Relaxed crystal structures

KBaBO3 (C2/m), relaxed in r2SCAN:
{"group": "C2/m", "cell": {"a": 9.841, "b": 5.835, "c": 6.6, "beta": 102.22}, "sites": [["K", "2a", 0, 0, 0], ["K", "2c", 0, 0, 0.5], ["Ba", "4i", 0.3302, 0, 0.267], ["B", "4i", 0.3341, 0, 0.7487], ["O", "4i", 0.2226, 0, 0.8459], ["O", "8j", 0.11, 0.297, 0.3049]]}
